Relaxed structures: amorphous SiO2/HfO2 with an oxide layer of 75% Ti and 25% Cs

Each slab has the added oxide between SiO2 below and HfO2 above. Learned potentials melted, quenched and relaxed it. DFT then relaxed only its middle, for up to 12 steps.

A slab (Cs2Hf24O109Si24Ti6), relaxed in r2SCAN:
165
Lattice="10.5 0 0 0 10.5 0 0 0 29" pbc="T T F"
O 7.487 4.775 5.037
O 4.785 4.361 5.147
O 6.222 2.207 5.309
O 2.153 3.563 5.506
O 9.976 4.324 5.471
O 9.567 6.902 5.503
Si 6.265 3.812 5.596
O 1.538 8.068 5.723
O 0.274 1.742 5.796
Si 8.825 5.439 5.8
O 9.984 9.557 5.891
O 6.051 10.086 5.87
O 8.296 1.01 5.963
Si 0.625 3.317 6.041
Si 3.409 4.463 6.029
O 2.889 5.972 6.051
O 4.306 8.141 6.127
Si 10.488 8.053 6.24
Si 6.728 1.001 6.293
Si 9.77 0.587 6.384
Si 2.859 7.511 6.491
Si 5.507 8.925 6.873
O 6.395 3.799 7.216
O 8.242 5.737 7.287
O 6.797 7.999 7.311
O 0.604 3.731 7.595
O 3.838 4.085 7.563
O 6.477 1.127 7.921
O 0.049 7.833 7.892
O 9.853 0.628 7.991
Si 7.15 6.618 8.104
O 2.609 7.785 8.075
Si 5.287 4.387 8.226
O 4.895 9.647 8.191
O 5.663 5.964 8.292
Si 1.189 8.164 8.944
Si 5.747 0.218 9.084
Si 1.069 3.438 9.082
Si 0.272 0.612 9.347
O 1.327 1.846 9.281
O 8.098 6.776 9.435
O 1.174 9.742 9.378
O 2.36 4.259 9.58
O 5.412 3.75 9.661
O 10.319 3.987 9.931
O 4.776 1.191 9.973
O 6.719 9.919 10.127
O 0.403 7.378 10.189
Si 9.282 7.049 10.545
O 9.907 0.863 10.72
Si 5.024 2.623 10.727
O 5.835 7.612 11.015
Si 2.856 4.515 11.106
O 3.826 5.803 11.106
O 8.558 8.318 11.27
Si 6.966 8.777 11.294
O 3.695 3.15 11.521
Si 10.411 4.449 11.477
O 6.325 2.48 11.638
O 9.479 5.778 11.574
O 1.463 4.719 11.923
Si 5.026 6.537 11.95
Si 9.72 1.532 12.208
O 9.909 3.142 12.274
O 6.038 5.446 12.554
O 6.731 9.27 12.808
O 8.242 1.315 12.896
Si 6.924 2.284 13.115
O 4.28 7.319 13.172
Cs 3.207 10.281 13.23
O 0.222 0.815 13.282
O 7.385 3.605 13.893
O 5.701 1.6 13.956
O 7.848 6.89 14.008
Ti 6.82 5.361 14.264
Ti 7.419 8.637 14.445
Si 3.886 6.609 14.64
O 2.546 5.836 14.701
O 8.832 9.654 14.772
Ti 9.827 0.748 14.938
O 5.244 5.757 15.066
Cs 0.293 7.302 15.144
O 9.566 2.585 15.337
O 6.01 9.74 15.297
Ti 5.608 0.988 15.665
O 3.937 7.92 15.664
O 0.329 0.31 16.256
O 3.969 0.807 16.294
O 7.506 4.786 16.262
O 7.032 7.694 16.258
O 7.2 1.637 16.412
Ti 8.422 3.159 16.53
Ti 5.44 8.382 16.594
O 8.976 1.881 18.047
O 9.293 4.33 17.961
O 5.286 7.073 18.02
O 5.559 9.676 18.015
O 1.933 1.812 18.111
Hf 7.165 5.884 18.115
O 9.06 6.898 18.108
O 1.922 7.037 18.133
O 1.966 4.566 18.226
O 5.361 4.598 18.185
O 1.999 9.805 18.192
O 8.932 9.844 18.224
O 5.483 1.694 18.284
Hf 0.284 0.55 18.367
Hf 3.61 0.698 18.36
Hf 7.286 0.682 18.52
Hf 3.632 5.81 18.545
Hf 0.272 5.859 18.582
Hf 8.953 8.41 19.625
Hf 1.941 3.158 19.667
Hf 5.469 3.217 19.654
Hf 9.029 3.226 19.692
O 7.162 7.358 19.665
Hf 1.966 8.465 19.669
Hf 5.439 8.466 19.722
O 0.197 2.04 19.89
O 3.689 2.124 19.884
O 7.293 2.109 19.947
O 7.336 4.67 19.884
O 3.713 7.3 19.949
O 0.214 7.319 19.985
O 0.242 9.834 20.085
O 3.791 9.873 20.063
O 7.145 9.87 20.13
O 0.188 4.61 20.164
O 3.711 4.618 20.16
O 1.976 3.481 21.788
O 5.478 3.478 21.787
O 8.973 3.48 21.786
O 1.98 8.731 21.793
O 5.474 8.729 21.786
O 8.975 8.729 21.789
O 1.976 0.759 21.985
O 5.474 0.757 21.985
O 8.975 0.756 21.983
O 1.976 6.009 21.983
O 5.476 6.006 21.981
O 8.976 6.008 21.983
Hf 0.225 4.896 22.27
Hf 3.726 4.894 22.269
Hf 7.225 4.894 22.27
Hf 0.225 10.146 22.274
Hf 3.724 10.144 22.274
Hf 7.223 10.145 22.271
Hf 1.975 2.232 23.373
Hf 5.475 2.232 23.374
Hf 8.974 2.232 23.371
Hf 1.977 7.48 23.375
Hf 5.476 7.481 23.371
Hf 8.976 7.481 23.374
O 0.222 3.528 23.744
O 3.726 3.527 23.745
O 7.225 3.529 23.747
O 0.224 8.777 23.749
O 7.223 8.778 23.746
O 0.225 1.087 23.798
O 3.723 1.085 23.8
O 7.226 1.086 23.796
O 0.227 6.335 23.797
O 3.727 6.333 23.796
O 7.226 6.335 23.795
O 3.729 8.776 23.751

A slab (Cs2Hf24O109Si24Ti6), relaxed in r2SCAN:
165
Lattice="10.5 0 0 0 10.5 0 0 0 29" pbc="T T F"
O 8.751 1.072 5.092
O 0.899 1.515 5.208
O 9.747 3.645 5.299
O 7.981 8.925 5.369
O 6.188 0.344 5.569
O 3.649 1.097 5.623
O 9.071 6.394 5.576
Si 9.928 2.061 5.679
Si 7.746 10.481 5.809
O 7.373 4.471 5.948
Si 8.949 4.845 6.081
Si 2.13 1.106 6.207
Si 8.864 7.868 6.251
O 10.311 8.581 6.33
Si 5.07 1.144 6.422
O 5.533 2.681 6.588
O 1.906 10.106 6.784
Si 6.373 3.944 7.098
O 9.815 1.931 7.308
O 2.064 2.247 7.34
O 8.029 0.079 7.415
O 5.334 5.141 7.439
Si 0.784 9.171 7.467
O 9.45 4.824 7.638
O 8.181 7.773 7.736
O 4.922 0.519 7.922
Si 9.256 0.728 8.247
O 1.421 7.861 8.152
O 7.304 3.575 8.392
O 10.433 10.126 8.479
O 3.167 4.187 8.589
Si 4.35 5.271 8.708
Si 2.384 2.801 8.804
O 3.718 6.763 8.787
Si 8.476 4.574 8.926
Si 2.667 7.891 9.217
Si 4.154 0.297 9.331
Si 7.949 7.506 9.306
O 3.334 9.374 9.322
O 7.769 5.924 9.433
O 3.19 1.588 9.552
O 8.744 1.214 9.664
O 1.04 2.961 9.683
O 5.251 5.017 10.028
O 9.281 7.962 10.134
O 6.689 8.231 10.08
O 9.281 4.068 10.212
O 5.208 0.247 10.557
O 2.004 7.459 10.628
Si 0.045 3.342 10.884
O 5.535 2.684 10.969
Si 8.91 0.988 11.248
Si 5.011 4.152 11.382
O 3.373 4.292 11.465
Si 9.362 8.548 11.638
O 9.688 10.128 11.636
Si 5.831 1.269 11.666
Si 6.429 8.099 11.711
O 9.923 2.131 11.774
O 7.433 1.004 11.86
O 0.788 4.24 11.987
O 5.906 6.659 12.088
Si 1.679 7.548 12.188
O 0.092 7.847 12.448
O 7.921 8.372 12.355
O 5.287 9.038 12.452
Si 2.26 4.579 12.583
O 5.669 4.37 12.843
O 2.563 8.768 12.813
O 2.059 6.167 12.937
O 5.264 1.205 13.178
Si 4.052 8.739 13.47
Ti 5.673 5.961 13.833
O 2.698 3.731 13.859
O 4.219 7.26 14.126
O 6.995 6.863 14.635
O 4.015 9.884 14.662
Ti 5.49 0.731 14.953
O 6.915 10.053 15.014
Cs 9.969 5.351 15.119
Cs 0.189 10.224 15.124
O 4.822 5.148 15.363
Ti 3.321 3.573 15.599
O 5.186 2.417 15.741
Ti 7.087 8.365 15.803
O 2.052 2.397 16.028
O 2.401 5.171 16.045
Ti 3.66 6.465 16.005
O 8.793 7.986 16.176
O 2.457 8.013 16.272
O 5.21 7.947 16.418
Ti 3.687 9.589 16.63
O 5.082 0.233 16.863
O 2.685 0.3 17.624
O 3.703 3.293 17.788
O 7.313 3.609 17.795
O 7.355 1.127 17.937
Hf 5.642 2.378 17.883
O 0.064 3.597 17.853
O 3.847 6.216 17.928
O 7.135 8.875 17.856
O 0.018 1.095 17.957
Hf 1.747 2.33 18.045
O 0.159 6.367 17.968
O 7.203 6.39 18.04
O 0.2 8.866 17.956
Hf 8.963 7.68 18.24
Hf 1.796 7.673 18.326
O 3.718 8.674 18.315
Hf 8.932 2.421 18.402
Hf 5.533 7.626 18.47
Hf 3.709 4.817 19.435
Hf 7.156 10.269 19.436
O 1.927 3.823 19.537
O 5.479 3.794 19.489
Hf 0.188 4.983 19.451
Hf 7.199 4.964 19.454
Hf 0.163 10.246 19.479
O 5.258 1.143 19.625
Hf 3.589 10.272 19.563
O 8.885 9.142 19.674
O 8.929 3.85 19.814
O 1.848 9.078 19.839
O 1.949 1.16 19.897
O 1.957 6.329 19.889
O 8.959 6.376 19.923
O 5.51 9.117 19.859
O 8.913 1.142 19.987
O 5.413 6.27 19.985
O 0.173 5.23 21.6
O 3.664 5.222 21.597
O 7.166 5.223 21.595
O 0.165 10.479 21.595
O 3.666 10.474 21.592
O 7.17 10.473 21.593
O 0.168 2.507 21.786
O 3.667 2.5 21.789
O 7.169 2.499 21.788
O 3.667 7.749 21.791
O 7.169 7.749 21.789
O 0.169 7.755 21.788
Hf 1.915 1.389 22.075
Hf 5.417 1.387 22.076
Hf 8.919 1.387 22.078
Hf 1.917 6.636 22.083
Hf 5.417 6.636 22.08
Hf 8.92 6.638 22.079
Hf 0.169 3.973 23.18
Hf 3.667 3.971 23.18
Hf 7.168 3.971 23.178
Hf 0.169 9.225 23.179
Hf 3.669 9.223 23.177
Hf 7.17 9.222 23.178
O 1.916 0.017 23.547
O 5.417 0.015 23.549
O 8.916 0.016 23.553
O 1.916 2.823 23.604
O 5.418 2.823 23.603
O 8.92 2.824 23.606
O 1.918 5.266 23.559
O 5.416 5.264 23.553
O 8.915 5.265 23.55
O 1.918 8.076 23.607
O 5.419 8.074 23.603
O 8.92 8.074 23.606

A slab (Cs2Hf24O109Si24Ti6), relaxed in r2SCAN:
165
Lattice="10.5 0 0 0 10.5 0 0 0 30" pbc="T T F"
O 8.5 3.417 5.173
O 6.526 1.433 5.692
Si 7.221 2.867 6.093
O 3.839 0.305 6.261
O 5.876 3.805 6.306
Si 9.366 3.855 6.563
Si 5.399 0.698 6.658
O 9.153 5.465 6.715
O 0.466 3.497 6.783
O 6.089 9.77 6.926
O 1.533 9.385 7.112
Si 2.679 0.043 7.409
O 8.234 2.994 7.445
O 3.312 3.668 7.406
O 7.688 7.738 7.503
O 1.906 1.447 7.641
Si 4.943 3.433 7.617
Si 1.785 3.06 7.708
O 5.182 1.82 7.848
Si 8.811 6.591 7.836
O 10.291 7.312 8.028
Si 6.584 8.789 8.093
Si 1.046 8.331 8.291
O 2.461 7.602 8.735
O 5.242 8.067 8.716
O 5.672 4.279 8.796
O 3.459 9.999 8.755
O 8.081 5.749 9.034
O 7.314 9.8 9.142
O 1.367 3.552 9.204
Si 3.756 8.474 9.287
O 0.505 9.265 9.505
Si 6.78 5.025 9.744
O 5.856 6.109 10.536
Si 1.438 3.761 10.785
Si 7.417 9.675 10.75
O 7.52 4.172 10.931
O 3.749 8.626 10.909
O 1.111 5.329 11.006
Si 10.485 9.302 11.032
O 6.451 0.373 11.22
O 8.96 9.821 11.152
O 0.385 2.697 11.446
O 2.896 3.413 11.417
O 6.956 8.272 11.439
O 0.124 7.791 11.62
O 0.794 10.475 11.801
Si 6.193 6.907 11.898
Si 0.386 6.257 12.118
Si 8.072 4.728 12.377
O 9.492 5.488 12.375
Si 0.588 1.442 12.472
O 4.711 1.928 12.55
Si 4.002 8.655 12.525
Si 5.782 0.734 12.643
Si 3.294 2.673 12.812
O 7.055 5.921 12.85
O 4.914 7.33 12.787
O 4.904 9.914 13.073
O 2.027 1.697 13.211
O 9.78 1.399 13.439
O 8.117 3.481 13.378
O 1.345 6.311 13.413
O 2.632 8.591 13.372
O 7.091 1.047 13.564
Si 8.353 2.007 14.014
O 3.503 3.717 14.015
Si 1.889 7.511 14.38
O 0.58 8.04 15.184
O 1.271 3.907 15.387
O 3.035 7.078 15.436
Cs 6.882 8.588 15.399
Si 2.89 3.566 15.528
O 8.516 2.085 15.612
O 6.197 1.267 16.001
O 3.225 2.032 16.008
Cs 0.527 0.632 16.405
O 3.647 4.634 16.5
O 6.818 4.191 16.681
O 9.39 5.841 16.653
Ti 4.658 1.145 16.856
Ti 0.365 4.479 16.887
Ti 0.178 7.59 16.988
Ti 7.274 2.404 17.072
Ti 3.392 6.343 17.074
O 1.377 5.96 17.265
O 5.038 7.121 17.366
O 9.171 8.509 17.411
O 4.732 9.933 17.389
Ti 7.978 5.173 17.626
O 1.499 8.652 17.613
O 1.315 3.237 17.784
O 9.01 3.583 17.786
O 5.315 2.386 18.024
O 7.699 1.614 18.802
Hf 4.98 8.476 18.846
O 7.621 6.585 18.862
O 3.194 7.212 19.043
O 0.027 7.259 19.31
O 6.884 9.327 19.29
O 3.487 4.67 19.385
Hf 8.765 8.374 19.426
O 6.967 4.212 19.489
O 10.399 9.815 19.509
O 10.423 4.663 19.56
Hf 1.653 8.622 19.615
O 3.449 9.708 19.593
Hf 1.707 3.504 19.675
Hf 5.018 3.32 19.767
Hf 8.89 3.131 19.866
O 3.165 2.143 20.016
O 0.257 2.122 20.058
O 5.342 7.049 20.48
Hf 7.003 0.369 20.676
O 5.476 1.71 20.834
Hf 7.019 5.855 20.798
Hf 3.522 6.1 20.855
Hf 10.49 6.043 21.009
Hf 3.681 0.506 21.075
Hf 10.29 0.496 21.085
O 8.675 7.027 21.081
O 1.772 7.177 21.134
O 8.549 1.635 21.202
O 8.655 9.666 21.302
O 8.704 4.515 21.397
O 1.758 4.658 21.4
O 5.197 4.663 21.38
O 5.3 9.828 21.413
O 1.72 10.161 21.387
O 3.479 2.841 23.027
O 6.975 2.845 23.03
O 10.481 2.848 23.026
O 3.48 8.092 23.018
O 6.98 8.096 23.023
O 10.48 8.098 23.026
O 3.481 0.119 23.221
O 6.982 0.124 23.215
O 10.481 0.124 23.213
O 3.479 5.367 23.214
O 6.981 5.371 23.217
O 10.479 5.375 23.224
Hf 1.727 4.256 23.509
Hf 5.23 4.252 23.508
Hf 8.731 4.258 23.511
Hf 1.73 9.507 23.505
Hf 5.232 9.506 23.505
Hf 8.731 9.507 23.505
Hf 3.481 1.59 24.611
Hf 6.981 1.589 24.611
Hf 10.482 1.591 24.607
Hf 3.481 6.84 24.602
Hf 6.981 6.843 24.606
Hf 10.481 6.845 24.611
O 1.729 0.441 25.034
O 5.233 0.443 25.032
O 8.731 0.442 25.033
O 1.726 2.883 24.983
O 5.226 2.885 24.987
O 8.732 2.883 24.981
O 1.732 5.694 25.035
O 5.23 5.693 25.028
O 8.728 5.695 25.04
O 1.732 8.135 24.977
O 5.229 8.135 24.976
O 8.73 8.137 24.979

A slab (Cs2Hf24O109Si24Ti6), relaxed in r2SCAN:
165
Lattice="10.5 0 0 0 10.5 0 0 0 29" pbc="T T F"
O 8.848 3.365 5.133
O 1.021 2.878 5.153
O 9.662 0.844 5.284
O 3.728 3.622 5.319
O 1.872 5.429 5.34
O 8.934 8.699 5.28
O 8.555 5.945 5.363
O 5.6 1.878 5.621
O 6.349 4.383 5.615
Si 10.038 2.383 5.673
Si 2.183 3.877 5.748
Si 7.954 4.515 5.879
O 3.03 7.819 5.967
Si 8.817 10.15 6.015
Si 5.149 3.364 6.067
Si 9.135 7.288 6.082
O 4.617 9.996 6.136
O 7.244 10.468 6.132
Si 1.817 6.752 6.295
O 0.26 7.228 6.26
Si 5.798 0.552 6.512
Si 4.233 8.568 6.802
O 5.679 7.827 6.997
O 10.024 2.492 7.301
O 2.139 3.711 7.369
O 8.223 7.359 7.441
O 8.171 4.303 7.495
O 9.385 9.998 7.516
O 4.959 3.397 7.694
O 2.187 6.271 7.806
O 5.723 0.973 8.094
Si 9.48 3.697 8.243
Si 6.803 7.678 8.166
O 0.044 4.913 8.345
O 3.749 8.803 8.316
O 1.15 9.013 8.314
Si 1.66 4.864 8.402
Si 5.107 2.227 8.806
Si 10.202 9.527 8.798
O 6.872 9.162 8.856
O 3.617 1.954 9.342
Si 2.481 8.839 9.268
O 6.536 6.77 9.487
O 0.088 0.398 9.623
O 9.104 3.44 9.81
O 2.037 4.534 9.918
O 9.183 8.867 9.879
O 6.106 2.538 10.036
Cs 4.691 4.905 10.054
O 2.859 10.031 10.243
O 2.374 7.6 10.276
Si 7.66 9.407 10.26
Si 3.286 1.017 10.628
O 7.327 0.388 10.814
Si 0.418 0.803 11.147
O 1.86 1.537 11.158
Si 6.353 7.065 11.173
Si 6.226 1.499 11.331
Si 9.517 3.435 11.396
O 4.752 7.4 11.433
O 7.163 8.426 11.44
O 4.679 0.906 11.461
Si 1.895 4.595 11.567
O 9.871 1.896 11.68
Si 3.148 7.401 11.717
O 0.291 4.442 11.78
O 6.877 5.804 11.95
O 2.523 5.97 12.096
O 0.471 10.065 12.179
O 2.683 3.428 12.288
O 6.647 2.263 12.641
O 8.63 3.968 12.63
O 4.901 4.365 12.817
O 2.772 8.451 12.864
Ti 6.503 4.212 13.113
Ti 1.664 9.75 13.526
O 2.724 0.686 13.78
Ti 2.404 2.545 13.885
Hf 9.978 4.501 14.185
O 0.633 2.32 14.318
O 1.458 4.811 14.396
O 9.648 6.365 14.764
O 0.624 9.138 14.886
O 6.636 4.444 14.978
O 3.393 3.133 15.241
Cs 5.634 0.92 15.545
O 9.359 3.543 15.709
O 4.439 5.813 15.67
Hf 2.696 4.944 15.919
Hf 10.429 7.652 15.937
Si 5.962 5.438 16.063
Hf 0.198 2.178 16.33
O 6.861 6.763 16.259
O 1.595 6.786 16.565
O 1.606 0.67 16.816
O 1.403 3.604 16.98
O 5.907 4.784 17.634
O 9.329 8.143 17.589
O 9.503 1.915 17.925
O 3.654 8.946 18.002
O 6.625 2.059 18.12
O 3.151 5.226 18.135
Hf 7.451 7.216 18.075
O 6.547 8.923 18.119
O 3.727 1.698 18.157
O 8.507 5.21 18.184
Ti 2.519 0.079 18.27
Hf 2.372 7.333 18.432
Ti 7.323 3.604 18.569
Hf 2.293 3.124 18.735
O 1.269 9.119 18.728
O 1.322 1.359 19.295
O 0.694 6.76 19.373
Hf 4.786 5.287 19.515
O 6.01 6.88 19.511
Hf 10.002 8.709 19.538
Hf 5.144 8.94 19.549
Ti 10.035 1.819 19.636
Hf 9.872 5.257 19.628
Hf 5.191 1.697 19.653
O 0.657 3.728 19.67
O 6.116 3.714 19.937
O 3.606 0.025 20.042
O 6.15 0.081 20.049
O 9.3 0.06 19.961
O 8.709 3.394 20.033
O 3.547 7.031 20.04
O 8.731 7.138 20.029
O 3.627 3.557 20.126
O 4.743 1.804 21.725
O 9.99 1.801 21.706
O 4.741 5.302 21.724
O 9.99 5.296 21.709
O 4.743 8.798 21.724
O 9.991 8.802 21.707
O 2.215 1.8 21.912
O 7.462 1.797 21.909
O 2.216 5.296 21.915
O 7.461 5.299 21.903
O 2.217 8.801 21.914
O 7.462 8.797 21.9
Hf 8.579 0.047 22.186
Hf 3.331 0.051 22.207
Hf 3.333 3.548 22.21
Hf 8.579 3.548 22.187
Hf 3.333 7.049 22.208
Hf 8.581 7.048 22.187
Hf 0.738 1.798 23.295
Hf 5.997 1.796 23.307
Hf 0.742 5.295 23.297
Hf 5.998 5.297 23.304
Hf 0.742 8.799 23.295
Hf 5.999 8.795 23.302
O 1.887 0.048 23.728
O 7.146 0.042 23.721
O 4.702 0.051 23.679
O 9.946 0.053 23.661
O 1.89 3.545 23.732
O 7.146 3.549 23.72
O 9.948 3.547 23.662
O 4.703 3.552 23.684
O 1.888 7.048 23.724
O 4.702 7.049 23.684
O 7.147 7.048 23.718
O 9.949 7.049 23.662

A slab (Cs2Hf24O109Si24Ti6), relaxed in r2SCAN:
165
Lattice="10.5 0 0 0 10.5 0 0 0 29" pbc="T T F"
O 0.013 8.662 5.044
O 0.058 4.29 5.052
O 8.322 10.027 5.123
O 9.067 2.102 5.161
O 1.52 6.485 5.295
O 8.272 7.332 5.318
O 6.614 1.457 5.442
O 2.605 4.09 5.417
O 2.578 8.879 5.384
O 8.034 4.657 5.514
Si 9.26 3.594 5.721
Si 9.034 8.709 5.694
Si 8.101 0.973 5.797
Si 1.323 4.971 5.792
Si 1.286 8.006 5.772
O 4.821 10.1 5.807
O 4.25 2.17 5.901
O 4.728 7.453 5.938
O 4.949 4.838 6.24
Si 3.943 8.838 6.234
Si 5.319 1.043 6.297
Si 3.852 3.66 6.329
Si 8.076 6.075 6.321
Si 5.199 6.271 6.944
O 6.773 6.34 7.205
O 9.481 3.463 7.338
O 9.126 8.83 7.318
O 8.233 0.871 7.42
O 1.112 4.947 7.42
O 9.29 6.03 7.403
O 1.049 8.034 7.385
O 3.565 8.89 7.813
O 5.707 0.946 7.887
O 3.523 3.583 7.89
Si 10.117 4.784 8.042
Si 10.39 8.672 8.321
O 4.507 6.543 8.391
Si 7.152 0.854 8.639
O 1.491 1.993 8.666
O 0.382 10.11 8.877
Si 4.04 7.944 9.03
Si 2.734 2.937 9.17
O 7.555 2.366 9.342
O 9.727 7.803 9.488
O 9.704 4.387 9.552
O 7.496 10.229 9.686
Si 0.686 0.929 9.758
O 5.299 8.582 9.814
Si 8.852 3.029 10.085
O 2.073 4.074 10.147
O 2.89 7.675 10.13
O 9.924 1.841 10.156
O 3.754 2.087 10.153
O 0.825 6.421 10.742
Si 9.967 7.283 10.98
Si 7.257 0.177 11.235
O 1.272 0.396 11.217
O 6.081 1.303 11.201
Si 1.46 5.042 11.275
Si 4.455 1.266 11.363
Si 5.168 8.87 11.418
O 4.125 10.155 11.451
O 8.417 3.621 11.558
O 8.899 6.217 11.556
Si 2.99 7.255 11.715
O 6.664 9.283 11.873
O 10.046 8.56 11.963
O 8.551 0.414 12.083
O 2.758 5.665 12.074
O 4.571 7.504 12.056
O 0.317 4.428 12.256
Si 9.189 4.828 12.383
O 2.086 8.23 12.609
Ti 1.15 9.78 12.79
O 4.167 1.805 12.861
Cs 5.683 4.601 12.92
Ti 8.668 9.323 13.223
O 8.694 5.023 13.878
O 7.754 8.018 13.921
O 4.985 9.305 13.871
O 2.276 0.071 13.97
Ti 4.122 0.337 14.117
O 10.275 9.682 14.219
Cs 1.443 2.951 14.531
O 7.854 10.403 14.597
Hf 6.41 9.075 15.306
O 5.086 0.707 15.563
O 6.468 4.255 15.653
Hf 8.414 5.716 15.849
O 6.636 7.149 15.923
Ti 9.266 10.225 15.908
O 10.076 1.234 16.165
O 10.062 4.511 16.255
O 9.579 7.162 16.544
O 5.106 9.039 17.019
O 7.482 10.047 16.994
Ti 5.939 3.996 17.257
O 4.573 2.602 17.462
O 1.747 2.667 17.479
Hf 5.64 0.74 17.622
O 9.856 9.591 17.572
Ti 0.561 4.346 17.732
O 7.45 5.325 17.7
O 4.664 5.411 17.715
O 1.825 5.887 17.691
Hf 5.633 7.197 17.674
O 7.005 2.363 17.811
Hf 0.293 1.033 18.135
Hf 0.393 7.511 18.113
O 1.707 9.146 18.125
O 9.935 2.89 18.423
O 10.045 5.576 18.67
O 3.949 0.556 18.823
Hf 3.123 2.497 18.944
O 7.08 7.678 18.9
O 4.152 7.522 19.117
Hf 8.154 9.476 19.06
Hf 8.212 2.589 19.349
Hf 3.151 5.696 19.347
Hf 3.19 9.245 19.342
O 6.447 0.097 19.391
O 9.229 0.684 19.359
Hf 8.308 6.097 19.486
O 9.537 7.918 19.574
O 1.563 1.178 19.707
O 4.286 3.918 19.823
O 1.725 4.134 19.766
O 7.26 4.303 20.089
O 1.682 7.106 20.091
O 7.448 1.832 20.993
O 10.017 2.374 21.086
O 2.5 9.774 21.118
O 9.804 5.54 21.2
O 7.58 6.603 21.266
O 7.752 9.433 21.322
O 4.163 5.817 21.382
O 5.067 9.191 21.463
Hf 0.671 3.986 21.628
Hf 5.655 4.298 21.649
Hf 6.097 0.537 21.731
Hf 0.956 0.64 21.663
O 4.96 2.376 21.803
Hf 0.562 7.247 21.885
O 0.104 9.216 22
O 1.983 2.536 22.155
Hf 6.234 7.72 22.411
Hf 8.654 2.222 22.573
O 1.599 5.442 22.634
O 7.288 3.717 22.695
Hf 8.443 5.529 22.791
Hf 3.442 9.356 22.866
Hf 8.827 9.5 23.032
O 6.165 5.793 23.097
O 2.146 7.77 23.092
O 7.477 0.678 23.239
O 9.975 0.772 23.184
Hf 3.569 2.127 23.236
O 9.751 3.91 23.216
Hf 3.453 6.03 23.197
O 9.526 7.189 23.277
O 2.248 0.419 23.396
O 4.761 0.437 23.357
O 4.531 7.743 23.63
O 3.9 4.077 23.711
O 7.293 8.478 23.803
